Relaxed surfaces of HfPdF6 (R-3)

Miller indices refer to the conventional cell with roughly a = 5.4 Å, c = 14.4 Å. A slab's termination, or an adsorbate's site, needn't be the most stable one. Unless it was free, the lattice is the bulk crystal's, which may come from another functional.

A (10-11) slab (48 F, 8 Hf and 8 Pd atoms, net moment 4 μB), relaxed in r2SCAN:
64
Lattice="5.7917 0 0 -0.8491 9.4908 0 0 0 32.6766" pbc="T T F"
F -0.467 7.344 7.9
F 3.607 2.232 8.218
Pd 5.086 3.526 8.581
F 3.923 5.129 8.613
F 0.659 2.046 8.662
F 0.6 4.936 8.941
F 1.514 9.235 9.149
Hf 5.162 6.537 9.6
Hf 2.361 1.564 9.727
F 2.327 3.508 10.325
F 4.611 8.337 10.26
F 4.069 1.446 10.761
F 0.958 6.585 10.794
F 3.945 5.901 11.09
F 1.298 1.169 11.36
Pd 2.11 5.009 11.843
Pd 5.29 0.138 11.974
F 0.251 4.045 12.481
F 2.597 8.678 12.527
F 3.294 3.627 13.023
F -0.148 8.276 13.164
F 5.135 1.555 13.611
F 1.839 6.263 13.605
Hf 4.98 3.491 14.093
Hf 1.579 8.165 14.171
F 2.281 0.622 14.621
F 4.764 5.408 14.636
F 0.885 3.363 15.149
F 3.285 8.064 15.219
F 3.908 2.974 15.708
F 0.544 7.654 15.806
Pd 2.079 1.971 16.304
Pd 4.485 6.675 16.373
F 0.229 0.992 16.871
F 2.657 5.672 16.968
F 3.28 0.582 17.458
F -0.112 5.283 17.527
F 1.801 3.238 18.04
F 4.284 8.024 18.056
Hf 4.986 0.481 18.505
Hf 1.585 5.155 18.583
F 4.726 2.383 19.072
F 1.43 7.091 19.066
F 0.921 0.37 19.512
F 3.271 5.019 19.654
F 0.522 4.601 20.195
F 3.119 9.459 20.15
Pd 1.274 8.508 20.702
Pd 4.455 3.637 20.834
F -0.525 7.477 21.316
F 2.62 2.745 21.586
F -0.185 2.061 21.882
F 2.496 7.2 21.916
F 1.954 0.309 22.416
F 4.238 5.138 22.352
Hf 4.204 7.082 22.949
Hf 1.403 2.109 23.076
F 4.202 8.902 23.527
F 0.173 3.71 23.736
F 0.114 6.6 24.014
F 2.642 3.517 24.064
Pd 1.479 5.12 24.095
F 2.958 6.414 24.458
F 1.241 1.302 24.776

A (10-11) slab (24 F, 4 Hf and 4 Pd atoms), relaxed in r2SCAN with the first 16 atoms held:
32
Lattice="5.3504 0 0 -2.6752 5.1369 0 0 0 32.1199" pbc="T T F"
F 0.683 1.231 11.919
F 1.625 3.851 12.49
Hf 0 2.786 12.983
F 3.726 1.722 13.475
F -0.683 4.341 14.046
F 0.942 2.077 14.603
Pd 2.675 0.915 15.192
F 1.733 4.889 15.782
F 3.358 2.625 16.338
F 1.625 0.107 16.909
Hf 2.675 4.18 17.402
F 1.051 3.115 17.894
F 4.668 0.598 18.465
F -1.733 3.471 19.022
Pd 0 2.308 19.611
F 1.733 1.145 20.201
F 2.531 1.044 6.862
F -0.996 2.49 8.467
Hf 2.696 1.549 8.666
F 1.056 0.43 9.143
F 1.831 3.155 9.401
F 3.533 0.51 10.132
Pd 2.675 4.672 10.756
F -0.983 3.466 11.378
F 0.653 4.029 20.75
F 4.285 1.532 21.33
Hf 2.682 0.448 21.829
F -1.656 4.585 22.359
F 1.989 2.002 22.898
F 0.983 4.828 23.395
Pd 2.696 3.683 24.048
F -1.177 2.819 24.965

A (0001) slab (36 F, 6 Hf and 6 Pd atoms), relaxed in r2SCAN:
48
Lattice="5.3504 0 0 0 9.2671 0 0 0 29.6975" pbc="T T F"
F 3.61 0.596 8.475
F 4.298 7.033 8.67
Pd 5.245 8.787 8.714
F 0.972 1.206 8.843
F 0.634 4.701 8.768
F 3.174 3.292 8.885
F 1.381 7.55 9.062
Hf 2.657 1.766 9.888
Hf 0.204 6.052 10.02
F 2.213 0.096 11.014
F 4.313 1.765 11.009
F 1.67 2.91 11.177
F 4.624 4.718 11.165
F 1.792 6.116 11.192
F 4.586 7.399 11.236
Pd 2.758 7.732 12.347
Pd 5.296 3.097 12.441
F 1 8.027 13.627
F 3.748 9.149 13.642
F 3.545 3.264 13.671
F 1.004 4.487 13.734
F 3.336 6.104 13.672
F 0.656 1.54 13.755
Hf 2.669 4.629 14.846
Hf 5.344 9.263 14.846
F 4.682 7.717 15.936
F 1.589 0.11 16.05
F 2.002 3.155 16.02
F 4.334 4.77 15.957
F 1.793 5.994 16.02
F 4.338 1.231 16.065
Pd 2.579 1.527 17.345
Pd 0.043 6.16 17.25
F 0.752 1.859 18.456
F 3.546 3.143 18.5
F 0.714 4.54 18.527
F 3.668 6.348 18.514
F 1.025 7.493 18.682
F 3.125 9.163 18.678
Hf 5.133 3.206 19.672
Hf 2.681 7.492 19.803
F 3.957 1.708 20.63
F 2.164 5.966 20.806
F 4.367 8.052 20.848
F 4.704 4.557 20.924
Pd 0.093 0.471 20.977
F 1.04 2.226 21.022
F 1.728 8.662 21.216

A (01-12) slab (36 F, 6 Hf and 6 Pd atoms), relaxed in r2SCAN:
48
Lattice="5.7917 0 0 0 10.7007 0 0 0 26.5868" pbc="T T F"
F 0.715 4.593 7.578
F 0.715 9.944 7.578
F 2.535 1.056 8.856
F 5.542 1.637 8.888
F 2.535 6.407 8.856
F 5.542 6.988 8.888
Hf 0.866 0.014 9.319
Hf 0.866 5.365 9.319
Pd 3.776 2.699 9.426
Pd 3.776 8.049 9.426
F 2.022 3.806 9.895
F 4.97 4.406 9.895
F 2.022 9.156 9.895
F 4.97 9.756 9.895
F 1.042 0.662 11.25
F 1.042 6.013 11.25
F 3.967 1.983 11.414
F 3.967 7.334 11.414
F 0.073 3.605 12.792
F 3.119 4.303 12.804
F 0.073 8.956 12.792
F 3.119 9.653 12.804
Pd 1.274 0 13.293
Hf 4.169 2.675 13.293
Pd 1.274 5.35 13.293
Hf 4.169 8.026 13.293
F 5.22 1.048 13.783
F 2.474 1.745 13.795
F 5.22 6.398 13.783
F 2.474 7.095 13.795
F 4.372 3.367 15.173
F 4.372 8.718 15.173
F 1.505 4.688 15.336
F 1.505 10.038 15.336
F 3.369 0.944 16.692
F 0.525 1.545 16.692
F 3.369 6.295 16.692
F 0.525 6.895 16.692
Pd 4.563 2.651 17.161
Pd 4.563 8.002 17.161
Hf 1.681 5.336 17.268
Hf 1.681 10.686 17.268
F 2.797 3.713 17.699
F 0.012 4.294 17.731
F 2.797 9.063 17.699
F 0.012 9.644 17.731
F 1.832 0.757 19.009
F 1.832 6.107 19.009
